Relaxed structures: amorphous In77Si23 oxide

A learned potential made each cell by melting and quenching, and DFT then relaxed it at 0 K.

A cell of the glass, with its volume free (In30O63Si9), relaxed in r2SCAN+rVV10:
102
Lattice="11.0535 0 0 0 11.0535 0 0 0 11.0535" pbc="T T T"
O 8.166 1.481 0.015
In 3.7 8.703 0.148
O 7.206 7.168 0.236
In 6.906 9.269 0.247
In 3.636 4.326 0.522
In 0.653 6.533 0.573
O 10.115 7.92 0.588
O 10.214 2.899 0.698
O 4.666 6.141 0.74
In 1.611 0.531 0.763
Si 10.19 9.505 0.838
O 4.578 2.542 0.997
O 6.977 4.204 1.067
O 2.194 7.845 1.192
O 8.677 9.948 1.303
O 5.193 9.221 1.456
O 6.299 0.678 1.818
O 1.383 2.438 1.778
O 0.297 10.112 1.809
In 6.426 6.024 1.875
In 8.424 0.855 2.002
Si 10.879 2.711 2.144
O 2.732 0.26 2.513
In 6.007 2.828 2.581
O 3.199 4.371 2.701
O 0.623 6.322 2.734
O 10.321 1.358 2.9
In 4.857 10.71 2.997
O 10.529 3.942 3.15
O 7.917 2.458 3.211
O 6.994 7.479 3.236
In 2.408 7.587 3.202
In 2.765 2.346 3.32
O 5.656 4.709 3.541
Si 10.707 5.469 3.715
O 9.115 5.91 3.698
In 1.014 10.734 3.696
O 3.918 9.076 3.929
O 4.69 1.723 3.967
Si 4.086 4.923 3.971
O 3.926 6.524 4.178
Si 8.305 7.23 4.21
O 9.319 8.446 4.293
O 1.365 8.769 4.551
O 6.394 10.117 4.561
O 1.229 2.55 4.685
In 9.099 2.593 4.807
In 5.58 8.016 4.783
O 3.492 4.091 5.242
O 0.217 5.491 5.222
O 10.693 10.806 5.207
O 2.525 0.296 5.351
O 7.495 6.993 5.628
In 10.636 8.792 5.775
O 7.668 1.118 5.877
In 2.974 9.376 5.9
In 4.093 1.926 6.032
Si 6.688 10.896 5.959
In 1.481 4.085 6.124
O 7.988 3.872 6.179
In 0.718 1.144 6.313
O 10.21 2.497 6.5
O 4.663 8.325 6.585
O 5.261 0.218 6.705
In 8.208 5.652 7.03
O 5.287 3.195 7.128
O 1.049 7.808 7.053
O 7.274 9.762 7.068
O 2.338 2.389 7.254
In 8.182 2.337 7.607
O 9.913 9.283 7.663
O 9.879 6.542 7.948
O 2.917 10.045 7.936
O 1.06 5.105 7.995
Si 0.465 6.638 8.051
O 0.557 0.302 8.241
In 5.046 9.611 8.215
Si 8.502 9.87 8.178
O 8.592 0.405 8.516
Si 5.202 3.168 8.711
In 2.553 0.968 8.845
O 7.442 5.78 8.935
In 0.96 9.403 8.869
O 9.62 3.056 9.116
O 4.388 1.85 9.311
O 6.757 2.853 9.252
O 4.605 4.47 9.505
O 0.784 7.374 9.515
O 4.674 8.003 9.529
O 8.112 8.926 9.459
In 10.129 1.095 9.775
In 0.404 3.919 9.829
In 5.67 6.253 9.894
In 8.929 7.001 9.967
O 5.831 10.504 9.96
O 1.163 1.902 10.196
O 2.488 10.328 10.445
O 10.623 10.241 10.484
O 10.009 5.353 10.693
In 5.965 1.34 10.799
In 8.444 3.68 10.812
O 1.772 4.896 10.995

A cell of the glass, with its volume free (In30O63Si9), relaxed in r2SCAN+rVV10:
102
Lattice="11.0826 0 0 0 11.0826 0 0 0 11.0826" pbc="T T T"
O 0.127 4.934 0.722
In 7.376 8.826 0.717
O 5.665 3.137 0.851
In 2.947 9.174 0.934
O 4.933 6.384 1.045
O 10.595 2.227 1.176
O 2.86 4.523 1.342
In 6.607 5.163 1.306
In 11.069 0.199 1.379
O 8.458 4.108 1.643
O 7.872 7.034 1.618
O 4.379 10.448 1.645
In 4.791 1.395 1.666
O 1.066 9.631 1.712
In 8.476 1.973 1.84
In 1.306 3.189 1.784
O 9.092 11.004 1.901
O 2.603 1.571 2.243
In 3.254 6.159 2.486
In 10.676 5.68 2.624
O 1.209 6.904 2.691
O 6.746 1.391 2.825
O 6.725 9.231 2.832
O 3.46 8.207 2.875
O 0.678 4.086 3.529
O 6.583 5.377 3.462
O 0.558 1.081 3.615
In 1.434 8.748 3.613
In 4.733 9.788 3.602
In 7.681 7.303 3.701
In 8.24 10.494 3.694
Si 2.258 0.965 3.75
O 4.617 0.966 3.824
O 9.293 2.318 3.868
O 2.564 10.499 4.047
O 9.287 5.865 4.089
In 8.245 4.1 4.256
Si 6.027 1.515 4.425
O 9.015 8.726 4.419
O 3.348 5.319 4.472
Si 10.459 1.539 4.73
O 6.317 3.118 4.77
O 2.542 1.999 4.977
O 7.14 0.473 5.095
In 5.295 5.278 5.06
O 9.823 0.11 5.162
In 1.804 3.952 5.257
O 6.45 7.05 5.545
O 0.759 8.495 5.51
O 5.12 9.548 5.628
O 11.043 2.425 5.946
In 9.937 9.346 6.165
O 5.26 1.429 6.272
O 8.36 3.821 6.377
O 0.551 4.978 6.559
In 0.747 6.924 6.827
In 3.252 1.379 6.866
In 6.479 10.773 6.926
In 6.639 2.895 6.996
O 5.394 4.724 7.044
O 2.492 10.504 6.999
O 3.017 3.57 7.116
Si 6.726 7.553 7.083
In 3.884 8.999 7.146
O 7.565 8.975 7.183
In 10.14 3.797 7.356
O 10.092 7.723 7.485
O 7.6 6.384 7.786
O 5.297 7.58 7.949
Si 4.211 4.161 8.04
O 2.325 7.851 8.014
O 10.258 10.463 8.087
O 7.431 1.284 8.199
O 5.024 10.407 8.381
O 1.836 1.441 8.455
O 5.023 2.865 8.65
In 1.331 10.437 8.697
O 10.574 2.606 9.091
O 9.067 4.735 9.149
O 3.746 5.205 9.197
In 9.634 8.653 9.249
Si 7.979 5.947 9.288
O 0.917 6.142 9.295
In 9.114 0.674 9.358
Si 1.674 7.549 9.503
Si 0.907 1.955 9.648
O 0.655 8.767 9.847
Si 4.846 10.303 9.996
In 6.326 2.349 10.138
O 6.654 5.379 10.09
In 4.962 6.814 10.061
O 8.492 7.217 10.138
O 3.202 10.127 10.123
O 0.369 0.536 10.337
O 8.546 9.992 10.418
O 1.699 2.938 10.619
In 2.076 5 10.597
O 5.563 8.905 10.577
O 5.471 0.548 10.694
O 8.32 2.104 10.728
O 2.81 7.398 10.682
In 9.707 3.818 10.933

A cell of the glass, with its volume free (In30O63Si9), relaxed in r2SCAN+rVV10:
102
Lattice="10.9351 0 0 0 10.9351 0 0 0 10.9351" pbc="T T T"
O 5.487 10.359 0.057
In 6.964 6.214 0.201
O 8.756 7.216 0.744
O 0.733 7.659 0.654
O 6.278 2.253 0.869
In 10.235 5.784 0.872
O 8.337 4.534 0.958
O 5.378 5.375 1.216
O 4.381 8.218 1.202
O 0.581 1.177 1.319
Si 9.874 1.194 1.45
O 2.159 9.857 1.476
In 3.555 6.328 1.574
O 0.796 4.691 1.67
In 5.834 0.464 1.896
In 4.773 3.461 1.922
Si 1.275 8.534 1.924
In 8.966 8.715 2.111
O 9.138 10.809 2.12
O 4.019 1.534 2.375
O 6.826 8.773 2.404
Si 5.213 8.598 2.523
O 9.409 2.27 2.618
O 3.221 4.629 2.778
O 2.247 7.515 2.791
In 2.163 0.755 2.858
O 0.02 8.967 2.866
Si 1.635 4.312 2.985
In 7.955 3.862 3.054
O 4.659 9.998 3.133
O 1.434 2.754 3.461
O 6.694 0.799 3.717
O 6.025 4.118 3.667
O 4.969 7.435 3.655
O 9.614 4.788 3.782
O 8.806 7.382 3.791
In 8.697 0.742 4.169
O 1.19 5.199 4.315
O 2.21 10.238 4.313
In 6.964 7.665 4.534
In 10.54 3.087 4.597
In 2.916 8.114 4.725
In 10.339 6.439 4.87
In 0.328 9.773 5.03
In 5.247 10.829 5.009
O 10.807 0.968 5.115
O 8.458 2.624 5.118
O 9.158 9.818 5.104
In 5.264 5.075 5.371
O 0.886 7.818 5.442
O 6.725 9.467 5.548
O 3.728 3.644 5.779
O 3.594 6.453 5.883
O 4.119 9.272 6.111
In 2.108 5.013 6.187
O 6.311 6.702 6.196
O 5.437 1.576 6.274
O 0.621 3.406 6.393
Si 8.101 9.768 6.379
O 2.933 1.204 6.646
Si 4.074 2.366 6.731
O 10.058 5.775 6.849
O 7.981 0.315 6.996
In 0.806 1.391 7.043
In 7.49 2.383 6.989
O 6.48 4.196 7.026
O 1.347 10.124 7.224
O 8.417 8.594 7.377
In 4.899 7.707 7.515
In 3.413 10.32 7.777
O 10.293 0.074 8.235
O 1.827 5.272 8.219
O 4.182 2.887 8.255
In 10.721 4.189 8.251
In 9.256 7.009 8.314
Si 6.324 5.02 8.429
O 4.876 5.789 8.359
O 8.95 3.066 8.48
O 5.564 9.592 8.453
Si 0.452 9.867 8.605
O 10.921 8.322 8.712
O 0.972 2.479 8.876
O 3.101 8.415 8.923
O 7.591 5.912 8.961
O 6.881 1.614 9.067
In 8.538 0.376 9.17
In 3.436 4.5 9.43
In 1.43 7.012 9.53
O 3.489 0.446 9.622
O 10.48 5.758 9.706
O 6.102 4.085 9.761
Si 6.31 9.321 9.923
O 1.214 10.331 9.943
In 5.048 1.836 9.966
O 7.877 9.659 10.109
O 6.017 7.769 10.169
In 7.901 3.109 10.391
In 1.737 1.478 10.455
O 2.797 5.985 10.664
In 3.384 9.513 10.739
O 9.24 1.514 10.927
O 3.413 2.93 10.91

A cell of the glass, with its volume free (In30O63Si9), relaxed in r2SCAN+rVV10:
102
Lattice="10.9401 0 0 0 10.9401 0 0 0 10.9401" pbc="T T T"
O 0.237 8.304 0.094
O 2.393 3.604 0.203
In 10.676 0.682 0.346
O 2.713 6.112 0.434
O 9.96 2.539 0.58
In 5.884 10.797 0.622
In 7.713 5.854 0.722
O 7.517 1.145 0.833
O 9.773 5.569 0.958
In 4.352 7.424 0.956
O 8.473 8.22 1.1
O 7.027 3.848 1.276
In 0.801 6.447 1.292
O 2.595 8.716 1.668
O 5.709 9.025 1.692
O 4.622 1.121 1.787
Si 2.384 3.647 1.885
O 10.75 10.425 2.141
In 8.506 2.623 2.24
O 3.821 4.044 2.401
O 1.172 4.628 2.351
O 1.832 2.244 2.58
In 5.49 2.939 2.589
O 10.758 7.498 2.74
O 7.291 6.513 2.768
O 4.753 6.779 2.943
In 7.463 8.788 2.899
In 3.198 0.804 3.178
O 10.082 1.686 3.317
In 1.094 8.964 3.274
Si 9.886 0.103 3.421
O 9.29 4.157 3.508
O 8.346 10.593 3.483
O 7.034 2.045 3.589
In 9.411 6.163 3.59
Si 6 6.085 3.722
In 0.238 3.451 3.929
O 6.063 4.506 3.92
In 4.033 8.496 3.912
O 2.298 7.137 4.029
O 2.633 10.061 4.166
O 5.907 9.508 4.372
O 8.615 7.866 4.521
O 4.398 1.597 4.684
O 10.696 10.43 4.718
In 6.519 0.628 4.894
O 0.155 5.706 4.957
O 6.028 6.63 5.272
Si 1.376 6.737 5.294
O 1.314 3.245 5.667
O 0.82 8.231 5.781
In 3.26 2.72 6.031
In 6.3 4.229 5.99
O 3.914 8.265 6.018
O 9.844 1.486 6.163
O 4.276 4.502 6.164
In 9.707 8.112 6.204
Si 10.737 0.172 6.273
In 6.23 8.525 6.252
O 6.616 2.216 6.467
O 8.232 4.582 6.604
O 1.347 0.297 6.682
O 2.028 6.106 6.679
O 6.826 10.519 6.781
In 2.521 9.585 6.887
In 4.097 6.352 7.045
O 9.957 9.995 7.235
In 8.639 2.642 7.332
In 0.688 4.489 7.256
O 7.954 8.048 7.366
O 10.254 6.332 7.481
O 3.77 1.822 7.748
In 5.64 0.976 7.97
O 6.056 5.414 8.104
In 8.158 6.055 8.145
O 5.312 7.804 8.128
O 4.245 10.182 8.072
O 10.295 3.407 8.402
In 8.221 10.149 8.479
O 1.793 8.738 8.701
O 7.745 1.409 8.816
O 2.18 3.872 8.775
In 0.3 7.41 8.917
Si 5.028 9.11 9.018
O 3.723 5.761 9.205
Si 5.29 5.276 9.538
O 9.19 7.602 9.626
O 6.447 9.736 9.579
In 3.177 2.095 9.707
O 8.086 4.683 9.807
O 0.83 5.612 9.925
O 5.092 1.162 10.047
O 5.145 3.743 9.989
Si 2.414 4.994 10.045
In 10.108 4.193 10.312
O 9.479 10.14 10.301
In 6.892 2.629 10.418
O 4.129 8.869 10.35
O 1.708 0.574 10.553
O 5.826 6.285 10.744
In 2.135 9.478 10.67
Si 9.52 8.586 10.891
